Relaxed structures: Fr4AuCl3

One point defect at a time was put into Fr4AuCl3: Cl vacancy (site 2 of 2); Au vacancy; Au interstitial. The perfect cell has 32 atoms. Its lattice was held, and the atoms relaxed.

Fr4AuCl3 (Cmmm), relaxed in r2SCAN:
{"group": "Cmmm", "cell": {"a": 10.222, "b": 14.417, "c": 5.085}, "sites": [["Au", "2c", 0, 0.5, 0.5], ["Cl", "2d", 0, 0, 0.5], ["Cl", "4e", 0.25, 0.25, 0], ["Fr", "4g", 0.2436, 0, 0], ["Fr", "4j", 0, 0.2473, 0.5]]}

Fr4AuCl3 (Cmmm), relaxed in PBEsol:
{"group": "Cmmm", "cell": {"a": 10.029, "b": 14.141, "c": 4.991}, "sites": [["Au", "2c", 0, 0.5, 0.5], ["Cl", "2d", 0, 0, 0.5], ["Cl", "4e", 0.25, 0.25, 0], ["Fr", "4g", 0.2451, 0, 0], ["Fr", "4j", 0, 0.2482, 0.5]]}

Fr4AuCl3 (Cmmm), relaxed in HSE06:
{"group": "Cmmm", "cell": {"a": 10.31, "b": 14.543, "c": 5.13}, "sites": [["Au", "2c", 0, 0.5, 0.5], ["Cl", "2d", 0, 0, 0.5], ["Cl", "4e", 0.25, 0.25, 0], ["Fr", "4g", 0.2418, 0, 0], ["Fr", "4j", 0, 0.2465, 0.5]]}

A neutral Cl vacancy (site 2 of 2) in Fr4AuCl3 (Cmmm), 32-atom cell, spin-polarized, relaxed in r2SCAN:
{"group": "C2/m", "cell": {"a": 17.673, "b": 20.34, "c": 10.222, "beta": 125.34}, "sites": [["Au", "8j", 0.2491, 0.3753, 0.4995], ["Cl", "2a", 0, 0, 0], ["Cl", "2b", 0, 0.5, 0], ["Cl", "2c", 0, 0, 0.5], ["Cl", "4g", 0, 0.2478, 0], ["Cl", "4h", 0, 0.25, 0.5], ["Cl", "8j", 0.2492, 0.1253, 0.9977], ["Fr", "4i", 0.2445, 0, 0.2355], ["Fr", "4i", 0.2499, 0.5, 0.2456], ["Fr", "8j", 0.0019, 0.1247, 0.7503], ["Fr", "8j", 0.0039, 0.3723, 0.7591], ["Fr", "8j", 0.2492, 0.2506, 0.7546]]}

A neutral Cl vacancy (site 2 of 2) in Fr4AuCl3 (Cmmm), 32-atom cell, spin-polarized, relaxed in PBEsol:
{"group": "C2/m", "cell": {"a": 17.336, "b": 19.962, "c": 10.029, "beta": 125.34}, "sites": [["Au", "8j", 0.2487, 0.3755, 0.4998], ["Cl", "2a", 0, 0, 0], ["Cl", "2b", 0, 0.5, 0], ["Cl", "2c", 0, 0, 0.5], ["Cl", "4g", 0, 0.2486, 0], ["Cl", "4h", 0, 0.2508, 0.5], ["Cl", "8j", 0.2499, 0.1249, 0.9989], ["Fr", "4i", 0.2436, 0, 0.2357], ["Fr", "4i", 0.2497, 0, 0.7519], ["Fr", "8j", 0.0011, 0.1249, 0.7496], ["Fr", "8j", 0.0031, 0.3721, 0.7588], ["Fr", "8j", 0.2493, 0.2504, 0.7531]]}

A neutral Au vacancy in Fr4AuCl3 (Cmmm), 32-atom cell, spin-polarized, relaxed in r2SCAN:
{"group": "Immm", "cell": {"a": 10.222, "b": 14.417, "c": 20.34}, "sites": [["Au", "2b", 0, 0.5, 0.5], ["Au", "4j", 0, 0.5, 0.25], ["Cl", "2a", 0, 0, 0], ["Cl", "2c", 0, 0, 0.5], ["Cl", "4i", 0, 0, 0.2502], ["Cl", "16o", 0.2499, 0.25, 0.1249], ["Fr", "4g", 0, 0.2478, 0], ["Fr", "4h", 0, 0.2478, 0.5], ["Fr", "8l", 0, 0.2478, 0.25], ["Fr", "8m", 0.2438, 0, 0.375], ["Fr", "8m", 0.2441, 0, 0.125]]}

A neutral Au vacancy in Fr4AuCl3 (Cmmm), 32-atom cell, spin-polarized, relaxed in PBEsol:
{"group": "Immm", "cell": {"a": 10.029, "b": 14.141, "c": 19.962}, "sites": [["Au", "2b", 0, 0.5, 0.5], ["Au", "4j", 0, 0.5, 0.2495], ["Cl", "2a", 0, 0, 0], ["Cl", "2c", 0, 0, 0.5], ["Cl", "4i", 0, 0, 0.2502], ["Cl", "16o", 0.2493, 0.2506, 0.1247], ["Fr", "4g", 0, 0.2474, 0], ["Fr", "4h", 0, 0.2488, 0.5], ["Fr", "8l", 0, 0.2487, 0.2501], ["Fr", "8m", 0.2438, 0, 0.3745], ["Fr", "8m", 0.2455, 0, 0.125]]}

A neutral Au vacancy in Fr4AuCl3 (Cmmm), 32-atom cell, spin-polarized, relaxed in HSE06:
{"group": "Immm", "cell": {"a": 10.31, "b": 14.543, "c": 20.52}, "sites": [["Au", "2b", 0, 0.5, 0.5], ["Au", "4j", 0, 0.5, 0.2496], ["Cl", "2a", 0, 0, 0], ["Cl", "2c", 0, 0, 0.5], ["Cl", "4i", 0, 0, 0.2507], ["Cl", "16o", 0.2497, 0.2502, 0.1248], ["Fr", "4g", 0, 0.2475, 0], ["Fr", "4h", 0, 0.2468, 0.5], ["Fr", "8l", 0, 0.2467, 0.2501], ["Fr", "8m", 0.2418, 0, 0.1251], ["Fr", "8m", 0.242, 0, 0.3755]]}

A neutral Au interstitial in Fr4AuCl3 (Cmmm), 32-atom cell, spin-polarized, relaxed in r2SCAN:
{"group": "Imm2", "cell": {"a": 10.222, "b": 20.34, "c": 14.417}, "sites": [["Au", "2b", 0, 0.5, 0.539], ["Au", "4d", 0, 0.1224, 0.5009], ["Au", "4d", 0, 0.3725, 0.5087], ["Cl", "4c", 0.2388, 0, 0.2499], ["Cl", "4c", 0.2434, 0, 0.7517], ["Cl", "4d", 0, 0.1381, 0.0001], ["Cl", "4d", 0, 0.3779, 0.0068], ["Cl", "8e", 0.2497, 0.2498, 0.754], ["Fr", "4c", 0.193, 0, 0.9947], ["Fr", "4c", 0.2449, 0.5, 0.0011], ["Fr", "4d", 0, 0.1279, 0.2495], ["Fr", "4d", 0, 0.1286, 0.7515], ["Fr", "4d", 0, 0.3777, 0.2558], ["Fr", "4d", 0, 0.3802, 0.7566], ["Fr", "8e", 0.2453, 0.2556, 0.004]]}

A neutral Au interstitial in Fr4AuCl3 (Cmmm), 32-atom cell, spin-polarized, relaxed in PBEsol:
{"group": "Imm2", "cell": {"a": 10.029, "b": 19.962, "c": 14.141}, "sites": [["Au", "2b", 0, 0.5, 0.546], ["Au", "4d", 0, 0.1229, 0.5004], ["Au", "4d", 0, 0.3716, 0.509], ["Cl", "4c", 0.2402, 0, 0.249], ["Cl", "4c", 0.2437, 0, 0.7507], ["Cl", "4d", 0, 0.1379, 0.9997], ["Cl", "4d", 0, 0.3778, 0.0074], ["Cl", "8e", 0.2497, 0.2504, 0.254], ["Fr", "4c", 0.1943, 0, 0.9932], ["Fr", "4c", 0.2465, 0.5, 0.0007], ["Fr", "4d", 0, 0.1276, 0.2501], ["Fr", "4d", 0, 0.1287, 0.7496], ["Fr", "4d", 0, 0.3774, 0.2572], ["Fr", "4d", 0, 0.3795, 0.7565], ["Fr", "8e", 0.2464, 0.2553, 0.0041]]}

A neutral Au interstitial in Fr4AuCl3 (Cmmm), 32-atom cell, spin-polarized, relaxed in HSE06:
{"group": "Imm2", "cell": {"a": 10.31, "b": 20.52, "c": 14.543}, "sites": [["Au", "2b", 0, 0.5, 0.5307], ["Au", "4d", 0, 0.1234, 0.5023], ["Au", "4d", 0, 0.372, 0.5069], ["Cl", "4c", 0.2387, 0, 0.2522], ["Cl", "4c", 0.2429, 0, 0.7536], ["Cl", "4d", 0, 0.1367, 0.0014], ["Cl", "4d", 0, 0.3782, 0.0051], ["Cl", "8e", 0.25, 0.2498, 0.7535], ["Fr", "4c", 0.1924, 0, 0.9972], ["Fr", "4c", 0.2438, 0.5, 0.0025], ["Fr", "4d", 0, 0.128, 0.2502], ["Fr", "4d", 0, 0.1289, 0.7533], ["Fr", "4d", 0, 0.378, 0.254], ["Fr", "4d", 0, 0.3804, 0.7552], ["Fr", "8e", 0.2423, 0.2552, 0.0034]]}
